Relaxed structures: Pm-3m YZn(100) on Pm-3m VIr3(100)

5 cells of YZn(100) on 4 of VIr3(100), with [02-1] along [010]; the film is strained by −4.3% and −4.3% in the plane and +4.7% along its normal. The learned potential PET-MAD placed the film on the substrate, for up to three pairs of terminations. DFT then relaxed up to 6 Å on each side of the interface, with the rest of the substrate held and the rest of the film rigid, and the same atoms of each slab alone.

The interface (48 Ir, 16 V, 20 Y and 20 Zn atoms), relaxed in r2SCAN+rVV10:
104
Lattice="7.5993 0 0 0 7.5993 0 0 0 43.2" pbc="T T F"
Ir 1.901 1.896 7.37
Ir 5.7 1.896 7.37
Ir 1.901 5.696 7.37
Ir 5.7 5.696 7.37
V 0.007 3.798 7.48
V 3.806 3.798 7.48
V 0.007 7.598 7.48
V 3.806 7.598 7.48
Ir 0.001 1.897 9.243
Ir 3.801 1.897 9.243
Ir 1.9 3.798 9.243
Ir 5.7 3.798 9.243
Ir 0.001 5.696 9.243
Ir 3.801 5.696 9.243
Ir 1.9 7.598 9.243
Ir 5.7 7.598 9.243
Ir 1.898 1.898 11.165
Ir 5.698 1.898 11.165
V 0.003 3.798 11.249
V 3.803 3.798 11.249
Ir 1.898 5.697 11.165
Ir 5.698 5.697 11.165
V 0.003 7.597 11.249
V 3.803 7.597 11.249
Ir 1.9 0 13.078
Ir 5.699 0 13.078
Ir 0 1.9 13.078
Ir 3.8 1.9 13.078
Ir 1.9 3.8 13.078
Ir 5.699 3.8 13.078
Ir 0 5.699 13.078
Ir 3.8 5.699 13.078
V 0 0 14.978
V 3.8 0 14.978
Ir 1.9 1.9 14.978
Ir 5.699 1.9 14.978
V 0 3.8 14.978
V 3.8 3.8 14.978
Ir 1.9 5.699 14.978
Ir 5.699 5.699 14.978
Ir 0 1.907 16.839
Ir 3.8 1.902 16.809
Ir 1.903 3.807 16.834
Ir 5.706 3.804 16.837
Ir 3.802 5.7 16.846
Ir 1.894 7.598 16.832
Ir 5.697 7.592 16.843
Ir 7.596 5.706 16.859
Ir 1.955 1.931 18.728
Ir 5.644 1.893 18.735
V 7.567 3.823 18.798
Ir 1.946 5.727 18.784
Ir 5.65 5.68 18.812
V 0.002 7.53 18.786
V 3.779 3.841 18.94
V 3.827 7.571 18.936
Ir 0.004 1.875 20.377
Ir 1.907 0.047 20.576
Ir 5.765 0.007 20.616
Ir 3.795 1.918 20.573
Ir 5.702 3.745 20.641
Ir 1.827 3.795 20.585
Ir 0.004 5.686 20.562
Ir 3.785 5.709 20.767
Y 3.323 3.599 22.849
Y 4.186 0.436 22.857
Y 7.519 2.207 22.907
Y 5.976 5.394 22.899
Y 1.415 6.354 22.923
Zn 2.088 1.332 24.911
Zn 5.338 2.775 24.946
Zn 6.756 7.581 24.894
Zn 0.753 4.239 24.955
Zn 3.678 5.838 24.974
Y 4.461 0.536 26.72
Y 6.023 5.133 26.679
Y 1.412 6.628 26.724
Y 2.998 3.57 26.756
Y 7.523 2.076 26.866
Zn 2.204 1.308 28.593
Zn 5.244 2.828 28.593
Zn 0.684 4.348 28.593
Zn 3.724 5.868 28.593
Zn 6.763 7.388 28.593
Y 4.484 0.548 30.453
Y 7.523 2.068 30.453
Y 2.964 3.588 30.453
Y 6.003 5.108 30.453
Y 1.444 6.628 30.453
Zn 2.207 1.309 32.317
Zn 5.246 2.829 32.317
Zn 0.687 4.349 32.317
Zn 3.726 5.869 32.317
Zn 6.766 7.389 32.317
Y 4.483 0.544 34.173
Y 7.523 2.064 34.173
Y 2.963 3.583 34.173
Y 6.003 5.103 34.173
Y 1.443 6.623 34.173
Zn 2.204 1.306 35.927
Zn 5.244 2.825 35.927
Zn 0.684 4.345 35.927
Zn 3.724 5.865 35.927
Zn 6.764 7.385 35.927

The strained slab of Pm-3m YZn(100) alone (20 Y and 20 Zn atoms), relaxed in r2SCAN+rVV10:
40
Lattice="7.5993 0 0 0 7.5993 0 0 0 25.92" pbc="T T F"
Y 4.444 0.587 6.589
Y 7.484 2.106 6.589
Y 2.924 3.626 6.589
Y 5.964 5.146 6.589
Y 1.404 6.666 6.589
Zn 2.164 1.347 8.341
Zn 5.204 2.867 8.341
Zn 0.644 4.386 8.341
Zn 3.684 5.906 8.341
Zn 6.724 7.426 8.341
Y 4.444 0.587 10.173
Y 7.484 2.107 10.173
Y 2.924 3.627 10.173
Y 5.964 5.146 10.173
Y 1.404 6.666 10.173
Zn 2.164 1.347 12.035
Zn 5.204 2.867 12.035
Zn 0.644 4.387 12.035
Zn 3.684 5.907 12.035
Zn 6.724 7.426 12.035
Y 4.444 0.587 13.895
Y 7.484 2.107 13.895
Y 2.924 3.627 13.895
Y 5.964 5.147 13.895
Y 1.404 6.667 13.895
Zn 2.167 1.348 15.759
Zn 5.207 2.868 15.759
Zn 0.647 4.388 15.759
Zn 3.687 5.908 15.759
Zn 6.727 7.428 15.759
Y 4.443 0.582 17.615
Y 7.483 2.102 17.615
Y 2.924 3.622 17.615
Y 5.963 5.142 17.615
Y 1.404 6.662 17.615
Zn 2.165 1.344 19.369
Zn 5.205 2.864 19.369
Zn 0.645 4.384 19.369
Zn 3.685 5.904 19.369
Zn 6.724 7.424 19.369

The interface (48 Ir, 16 V, 20 Y and 20 Zn atoms), relaxed in r2SCAN+rVV10:
104
Lattice="7.5993 0 0 0 7.5993 0 0 0 40.96" pbc="T T F"
Ir 1.906 -0.001 6.628
Ir 5.706 -0.001 6.628
Ir 0.002 1.901 6.627
Ir 3.801 1.901 6.627
Ir 1.906 3.799 6.628
Ir 5.706 3.799 6.628
Ir 0.002 5.7 6.627
Ir 3.801 5.7 6.627
V 0.005 0 8.346
V 3.805 0 8.346
V 0.005 3.8 8.346
V 3.805 3.8 8.346
Ir 1.898 1.899 8.411
Ir 5.698 1.899 8.411
Ir 1.898 5.699 8.411
Ir 5.698 5.699 8.411
Ir 1.899 0.001 10.335
Ir 5.699 0.001 10.335
Ir 0 1.9 10.335
Ir 3.8 1.9 10.335
Ir 1.899 3.8 10.335
Ir 5.699 3.8 10.335
Ir 0 5.699 10.335
Ir 3.8 5.699 10.335
V 0 0 12.211
V 3.8 0 12.211
Ir 1.9 1.9 12.211
Ir 5.699 1.9 12.211
V 0 3.8 12.211
V 3.8 3.8 12.211
Ir 1.9 5.699 12.211
Ir 5.699 5.699 12.211
Ir 1.9 0 14.111
Ir 5.699 0 14.111
Ir 0 1.9 14.111
Ir 3.8 1.9 14.111
Ir 1.9 3.8 14.111
Ir 5.699 3.8 14.111
Ir 0 5.699 14.111
Ir 3.8 5.699 14.111
V 0.003 0.003 15.952
V 3.793 0.002 15.953
Ir 1.9 1.896 16.008
Ir 5.699 1.903 16.004
V 3.811 3.799 15.959
V 7.59 3.794 15.961
Ir 1.901 5.704 16.009
Ir 5.694 5.699 16.009
Ir 3.796 1.911 17.916
Ir 7.596 1.899 17.919
Ir 1.901 3.811 17.901
Ir 5.702 3.814 17.935
Ir 3.794 5.699 17.942
Ir 7.598 5.691 17.92
Ir 5.692 7.595 17.921
Ir 1.895 7.588 17.961
V 7.558 7.527 19.642
V 0.085 3.816 19.713
V 3.771 3.834 19.732
V 3.811 7.586 19.654
Ir 5.69 1.908 19.767
Ir 1.888 1.972 19.788
Ir 1.89 5.625 19.9
Ir 5.692 5.722 19.873
Zn 1.964 0.046 21.404
Zn 5.46 0.112 21.601
Zn 7.542 1.551 21.556
Zn 3.803 2.038 21.563
Zn 6.001 3.789 21.556
Y 3.897 5.497 22.425
Y 1.567 3.394 22.68
Y 7.488 6.132 22.652
Y 5.74 2.091 23.744
Y 2.807 0.483 23.994
Zn 1.992 5.471 24.947
Zn 5.395 6.943 24.899
Zn 3.347 3.129 25.196
Zn 6.612 4.555 25.151
Zn 0.465 1.48 25.333
Y 2.748 0.635 27.137
Y 5.788 2.155 27.137
Y 1.228 3.675 27.137
Y 4.268 5.194 27.137
Y 7.308 6.714 27.137
Zn 0.468 1.395 28.996
Zn 3.508 2.914 28.996
Zn 6.548 4.434 28.996
Zn 1.988 5.954 28.996
Zn 5.028 7.474 28.996
Y 2.747 0.633 30.828
Y 5.787 2.152 30.828
Y 1.227 3.672 30.828
Y 4.267 5.192 30.828
Y 7.307 6.712 30.828
Zn 0.468 1.393 32.734
Zn 3.507 2.913 32.734
Zn 6.547 4.432 32.734
Zn 1.988 5.952 32.734
Zn 5.027 7.472 32.734
Y 2.747 0.628 34.479
Y 5.786 2.147 34.479
Y 1.227 3.667 34.479
Y 4.266 5.187 34.479
Y 7.306 6.707 34.479

The strained slab of Pm-3m YZn(100) alone (20 Y and 20 Zn atoms), relaxed in r2SCAN+rVV10:
40
Lattice="7.5993 0 0 0 7.5993 0 0 0 25.92" pbc="T T F"
Zn 0.459 1.317 6.423
Zn 3.499 2.837 6.423
Zn 6.539 4.357 6.423
Zn 1.979 5.876 6.423
Zn 5.019 7.396 6.423
Y 2.739 0.557 8.229
Y 5.779 2.077 8.229
Y 1.219 3.597 8.229
Y 4.259 5.117 8.229
Y 7.299 6.636 8.229
Zn 0.46 1.317 10.132
Zn 3.499 2.837 10.132
Zn 6.539 4.357 10.132
Zn 1.979 5.877 10.132
Zn 5.019 7.397 10.132
Y 2.739 0.557 12.026
Y 5.779 2.077 12.026
Y 1.219 3.597 12.026
Y 4.259 5.117 12.026
Y 7.299 6.637 12.026
Zn 0.459 1.317 13.885
Zn 3.499 2.837 13.885
Zn 6.539 4.357 13.885
Zn 1.979 5.877 13.885
Zn 5.019 7.397 13.885
Y 2.738 0.555 15.717
Y 5.778 2.075 15.717
Y 1.218 3.595 15.717
Y 4.258 5.115 15.717
Y 7.298 6.635 15.717
Zn 0.459 1.315 17.623
Zn 3.499 2.835 17.623
Zn 6.538 4.355 17.623
Zn 1.979 5.875 17.623
Zn 5.019 7.395 17.623
Y 2.738 0.55 19.368
Y 5.777 2.07 19.368
Y 1.218 3.59 19.368
Y 4.258 5.11 19.368
Y 7.297 6.63 19.368

The interface (48 Ir, 16 V, 20 Y and 20 Zn atoms), relaxed in r2SCAN+rVV10:
104
Lattice="7.5993 0 0 0 7.5993 0 0 0 40.96" pbc="T T F"
Ir 1.901 1.896 6.59
Ir 5.7 1.896 6.59
Ir 1.901 5.696 6.59
Ir 5.7 5.696 6.59
V 0.007 3.798 6.699
V 3.806 3.798 6.699
V 0.007 7.598 6.699
V 3.806 7.598 6.699
Ir 0.001 1.897 8.463
Ir 3.801 1.897 8.463
Ir 1.9 3.798 8.463
Ir 5.7 3.798 8.463
Ir 0.001 5.696 8.463
Ir 3.801 5.696 8.463
Ir 1.9 7.598 8.463
Ir 5.7 7.598 8.463
Ir 1.898 1.898 10.384
Ir 5.698 1.898 10.384
Ir 1.898 5.697 10.384
Ir 5.698 5.697 10.384
V 0.003 3.798 10.468
V 3.803 3.798 10.468
V 0.003 7.597 10.468
V 3.803 7.597 10.468
Ir 1.9 0 12.297
Ir 5.699 0 12.297
Ir 0 1.9 12.297
Ir 3.8 1.9 12.297
Ir 1.9 3.8 12.297
Ir 5.699 3.8 12.297
Ir 0 5.699 12.297
Ir 3.8 5.699 12.297
V 0 0 14.197
V 3.8 0 14.197
Ir 1.9 1.9 14.197
Ir 5.699 1.9 14.197
V 0 3.8 14.197
V 3.8 3.8 14.197
Ir 1.9 5.699 14.197
Ir 5.699 5.699 14.197
Ir 1.899 0.002 16.054
Ir 0.003 1.9 16.054
Ir 3.799 1.9 16.063
Ir 1.9 3.797 16.061
Ir 5.697 3.799 16.063
Ir 3.796 5.698 16.051
Ir 7.596 5.702 16.057
Ir 5.698 7.598 16.054
Ir 1.898 1.927 18.006
Ir 5.713 1.93 17.986
Ir 1.896 5.679 17.971
Ir 5.684 5.678 17.988
V 3.794 0.016 18.067
V 3.796 3.766 18.075
V 7.592 3.807 18.105
V 7.594 7.593 18.051
Ir 5.683 0.031 19.769
Ir 3.837 1.903 19.81
Ir 7.59 1.922 19.821
Ir 3.78 5.656 19.755
Ir 7.594 5.678 19.763
Ir 1.879 7.596 19.762
Ir 1.902 3.811 19.901
Ir 5.681 3.773 19.898
Zn 5.76 5.811 21.465
Zn 7.58 0.182 21.64
Zn 2.159 1.845 21.614
Zn 3.697 7.275 21.619
Zn 1.623 5.843 21.676
Y 0.007 3.585 22.192
Y 3.708 4.183 22.41
Y 5.302 1.479 22.782
Y 1.908 0.187 23.87
Y 6.576 6.145 24.042
Zn 1.635 4.956 24.812
Zn 5.816 3.537 24.975
Zn 2.98 2.686 25.06
Zn 7.099 1.207 25.217
Zn 4.28 7.232 25.358
Y 2 0.265 27.174
Y 5.04 1.785 27.174
Y 0.48 3.305 27.174
Y 3.52 4.825 27.174
Y 6.56 6.345 27.174
Zn 7.32 1.025 29.034
Zn 2.76 2.545 29.034
Zn 5.8 4.065 29.034
Zn 1.24 5.585 29.034
Zn 4.28 7.104 29.034
Y 1.999 0.263 30.866
Y 5.039 1.783 30.866
Y 0.479 3.303 30.866
Y 3.519 4.823 30.866
Y 6.559 6.342 30.866
Zn 7.319 1.023 32.772
Zn 2.76 2.543 32.772
Zn 5.799 4.063 32.772
Zn 1.24 5.582 32.772
Zn 4.279 7.102 32.772
Y 1.999 0.258 34.516
Y 5.038 1.778 34.516
Y 0.479 3.298 34.516
Y 3.518 4.818 34.516
Y 6.558 6.337 34.516
